Relaxed crystal structures

PtB (P63/mmc), relaxed in r2SCAN:
{"group": "P6_3/mmc", "cell": {"a": 3.716, "c": 3.679}, "sites": [["Pt", "2c", "1/3", "2/3", 0.25], ["B", "2a", 0, 0, 0]]}

Pt3B2 (P63/mmc), no spin, relaxed in r2SCAN:
{"group": "P6_3/mmc", "cell": {"a": 3.451, "c": 11.919}, "sites": [["Pt", "2c", "1/3", "2/3", 0.25], ["Pt", "4f", "1/3", "2/3", 0.5834], ["B", "4e", 0, 0, 0.1453]]}

PtPb (P63/mmc), relaxed in r2SCAN:
{"group": "P6_3/mmc", "cell": {"a": 4.322, "c": 5.517}, "sites": [["Pb", "2c", "1/3", "2/3", 0.25], ["Pt", "2a", 0, 0, 0]]}

PdPt2B2 (P63/mmc), relaxed in r2SCAN:
{"group": "P6_3/mmc", "cell": {"a": 3.406, "c": 12.266}, "sites": [["Pd", "2c", "1/3", "2/3", 0.25], ["Pt", "4f", "1/3", "2/3", 0.5836], ["B", "4e", 0, 0, 0.1401]]}

IrPt2B2 (P63/mmc), relaxed in r2SCAN:
{"group": "P6_3/mmc", "cell": {"a": 3.385, "c": 12.183}, "sites": [["Ir", "2c", "1/3", "2/3", 0.25], ["Pt", "4f", "1/3", "2/3", 0.584], ["B", "4e", 0, 0, 0.1612]]}

Pt2AuB2 (P63/mmc), no spin, relaxed in r2SCAN:
{"group": "P6_3/mmc", "cell": {"a": 3.515, "c": 12.25}, "sites": [["Au", "2c", "1/3", "2/3", 0.25], ["Pt", "4f", "1/3", "2/3", 0.5804], ["B", "4e", 0, 0, 0.1215]]}

HfPtGa (P63/mmc), no spin, relaxed in r2SCAN:
{"group": "P6_3/mmc", "cell": {"a": 4.427, "c": 5.949}, "sites": [["Hf", "2a", 0, 0, 0], ["Pt", "2c", "1/3", "2/3", 0.25], ["Ga", "2d", "1/3", "2/3", 0.75]]}

NiPt2B2 (P63/mmc), relaxed in r2SCAN:
{"group": "P6_3/mmc", "cell": {"a": 3.333, "c": 11.692}, "sites": [["Ni", "2c", "1/3", "2/3", 0.25], ["Pt", "4f", "1/3", "2/3", 0.5905], ["B", "4e", 0, 0, 0.1643]]}

IrPt2B2H (P63/mmc), no spin, relaxed in r2SCAN:
{"group": "P6_3/mmc", "cell": {"a": 3.475, "c": 12.209}, "sites": [["Ir", "2c", "1/3", "2/3", 0.25], ["Pt", "4f", "1/3", "2/3", 0.5809], ["B", "4e", 0, 0, 0.1293], ["H", "2b", 0, 0, 0.25]]}

Pt2CuB2 (P63/mmc), relaxed in r2SCAN:
{"group": "P6_3/mmc", "cell": {"a": 3.394, "c": 11.587}, "sites": [["Cu", "2c", "1/3", "2/3", 0.25], ["Pt", "4f", "1/3", "2/3", 0.5894], ["B", "4e", 0, 0, 0.1663]]}

LuPt2Sn (P63/mmc), relaxed in r2SCAN:
{"group": "P6_3/mmc", "cell": {"a": 4.492, "c": 8.945}, "sites": [["Lu", "2c", "1/3", "2/3", 0.25], ["Pt", "4f", "1/3", "2/3", 0.5903], ["Sn", "2a", 0, 0, 0]]}
